Relaxed surfaces of SbGe2Te2 (R3m)

Miller indices refer to the conventional cell with roughly a = 4.2 Å, c = 55.6 Å. A slab's termination, or an adsorbate's site, needn't be the most stable one. Unless it was free, the lattice is the bulk crystal's, which may come from another functional.

A (0001) slab (4 Ge, 2 Sb and 4 Te atoms), relaxed in r2SCAN+rVV10 with the first 4 atoms held:
10
Lattice="4.1852 0 0 -2.0926 3.6245 0 0 0 30.1157" pbc="T T F"
Te 0 0 12.174
Ge 0 2.416 14.323
Te 2.093 1.208 15.756
Ge 0 0 17.933
Sb 0 0 7.111
Sb 0 2.416 8.689
Ge 2.093 1.208 10.762
Te 0 2.416 19.343
Ge 2.093 1.208 21.607
Te 0 0 23.006

A (11-20) slab (20 Ge, 10 Sb and 20 Te atoms), relaxed in r2SCAN+rVV10:
50
Lattice="7.249 0 0 2.4163 18.4844 0 0 0 22.6504" pbc="T T F"
Sb 2.406 1.536 7.082
Te 7.165 5.058 7.159
Te 4.726 8.661 7.232
Te 2.282 12.307 7.223
Te 7.125 15.922 7.181
Sb 2.583 18.394 7.28
Ge 4.997 3.631 7.364
Ge 2.569 7.203 7.375
Ge 7.381 10.831 7.411
Ge 4.964 14.479 7.386
Ge 1.295 3.42 8.92
Ge 6.052 7.084 9.145
Ge 3.607 10.761 9.125
Ge 8.44 14.43 9.073
Sb 5.993 1.666 9.176
Te 3.531 5.184 9.18
Te 8.351 8.806 9.219
Te 5.918 12.468 9.223
Te 3.487 16.148 9.161
Sb 6.048 18.473 9.181
Sb 0.046 0.127 11.325
Sb 2.384 1.644 11.325
Ge 5.051 3.647 11.325
Te 7.201 5.035 11.325
Ge 2.548 7.266 11.325
Te 4.762 8.654 11.325
Ge 7.381 10.901 11.325
Te 2.333 12.294 11.325
Ge 4.958 14.587 11.325
Te 7.162 15.939 11.325
Te 8.351 8.806 13.432
Te 5.918 12.468 13.427
Sb 5.993 1.666 13.474
Te 3.531 5.184 13.47
Ge 6.052 7.084 13.506
Ge 3.607 10.761 13.526
Te 3.487 16.148 13.489
Sb 6.048 18.473 13.469
Ge 8.44 14.43 13.578
Ge 1.295 3.42 13.73
Ge 7.381 10.831 15.239
Ge 4.997 3.631 15.287
Ge 2.569 7.203 15.276
Ge 4.964 14.479 15.265
Te 4.726 8.661 15.418
Te 2.282 12.307 15.427
Sb 2.583 18.394 15.37
Te 7.165 5.058 15.492
Te 7.125 15.922 15.469
Sb 2.406 1.536 15.569

A (1 0 -1 10) slab (16 Ge, 8 Sb and 16 Te atoms), relaxed in r2SCAN+rVV10 with the first 20 atoms held:
40
Lattice="4.1852 0 0 0 22.0825 0 0 0 23.8195" pbc="T T F"
Sb 2.093 2.027 10.174
Ge 2.093 6.369 10.223
Sb 0 4.016 10.317
Ge 2.093 10.684 10.289
Ge 2.093 15.027 10.337
Ge 2.093 19.38 10.379
Te 0 8.224 10.454
Te 0 12.544 10.517
Te 0 16.886 10.565
Te 0 21.232 10.612
Sb 0 4.01 13.208
Ge 0 8.352 13.257
Ge 0 12.667 13.323
Sb 2.093 5.999 13.351
Ge 0 17.01 13.371
Ge 0 21.363 13.413
Te 2.093 10.207 13.488
Te 2.093 1.132 13.646
Te 2.093 14.527 13.551
Te 2.093 18.869 13.599
Sb 2.093 1.664 7.328
Te 2.093 6.005 7.333
Ge 0 4.245 7.53
Te 2.093 10.355 7.476
Te 2.093 14.69 7.53
Te 2.093 18.99 7.593
Sb 0 21.818 7.597
Ge 0 8.55 7.656
Ge 0 12.891 7.724
Ge 0 17.208 7.777
Sb 2.093 6.261 16.22
Sb 0 8.176 16.179
Ge 2.093 10.544 16.228
Ge 2.093 1.566 16.344
Te 0 3.355 16.33
Te 0 12.326 16.299
Ge 2.093 14.848 16.293
Te 0 16.635 16.34
Ge 2.093 19.189 16.333
Te 0 20.984 16.335

A (10-17) slab (16 Ge, 8 Sb and 16 Te atoms), relaxed in r2SCAN+rVV10 with the first 14 atoms held:
40
Lattice="4.1852 0 0 -2.0926 20.3272 0 0 0 27.2059" pbc="T T F"
Te 2.093 7.38 11.648
Ge 0 9.862 11.841
Te 2.093 11.666 12.344
Ge 0 14.16 12.532
Te 2.093 15.956 13.039
Sb 0 18.867 13.036
Sb 0 0.485 13.474
Ge 2.093 2.826 13.732
Te 0 4.625 14.237
Ge 2.093 7.082 14.442
Te 0 8.888 14.944
Ge 2.093 11.37 15.137
Te 0 13.174 15.64
Ge 2.093 15.668 15.828
Ge 0 19.753 7.387
Te 0 1.243 7.565
Ge 2.093 3.87 8.096
Te 0 5.657 8.347
Ge 2.093 8.14 8.943
Te 0 9.971 9.04
Sb 2.093 17.28 9.257
Ge 2.093 12.521 9.64
Te 0 14.337 9.761
Sb 0 18.984 10.082
Ge 0 1.156 10.419
Te 2.093 2.999 10.744
Ge 0 5.494 11.294
Te 0 17.531 16.126
Sb 0 0.093 16.478
Sb 2.093 2.089 16.679
Ge 0 4.474 17.369
Te 2.093 6.251 17.417
Ge 0 8.802 17.718
Te 2.093 10.552 18.063
Ge 0 13.142 18.431
Te 2.093 14.872 18.874
Ge 0 17.471 18.88
Te 2.093 19.224 19.362
Sb 2.093 2.01 19.607
Sb 0 3.888 20.044

A (10-17) slab (16 Ge, 8 Sb and 16 Te atoms), relaxed in r2SCAN+rVV10 with the first 14 atoms held:
40
Lattice="4.1852 0 0 -2.0926 20.3272 0 0 0 27.2059" pbc="T T F"
Te 2.093 7.38 11.648
Ge 0 9.862 11.841
Te 2.093 11.666 12.344
Ge 0 14.16 12.532
Te 2.093 15.956 13.039
Sb 0 18.867 13.036
Sb 0 0.485 13.474
Ge 2.093 2.826 13.732
Te 0 4.625 14.237
Ge 2.093 7.082 14.442
Te 0 8.888 14.944
Ge 2.093 11.37 15.137
Te 0 13.174 15.64
Ge 2.093 15.668 15.828
Ge 0 19.612 7.344
Te 0 1.034 7.572
Ge 2.093 3.782 8.074
Te 0 5.556 8.31
Ge 2.093 8.059 8.935
Te 0 9.898 9.013
Ge 2.093 12.352 9.636
Te 0 14.161 9.719
Sb 2.093 16.943 10.077
Sb 0 18.905 10.101
Ge 0 1.069 10.564
Te 2.093 2.921 10.74
Ge 0 5.482 11.326
Te 0 17.521 16.108
Sb 0 0.169 16.537
Sb 2.093 2.162 16.697
Ge 0 4.528 17.367
Te 2.093 6.307 17.373
Ge 0 8.803 17.716
Te 2.093 10.577 18.015
Ge 0 13.11 18.376
Te 2.093 14.921 18.611
Ge 0 17.532 18.873
Te 2.093 19.284 19.305
Sb 2.093 2.145 19.649
Sb 0 4.03 20.049
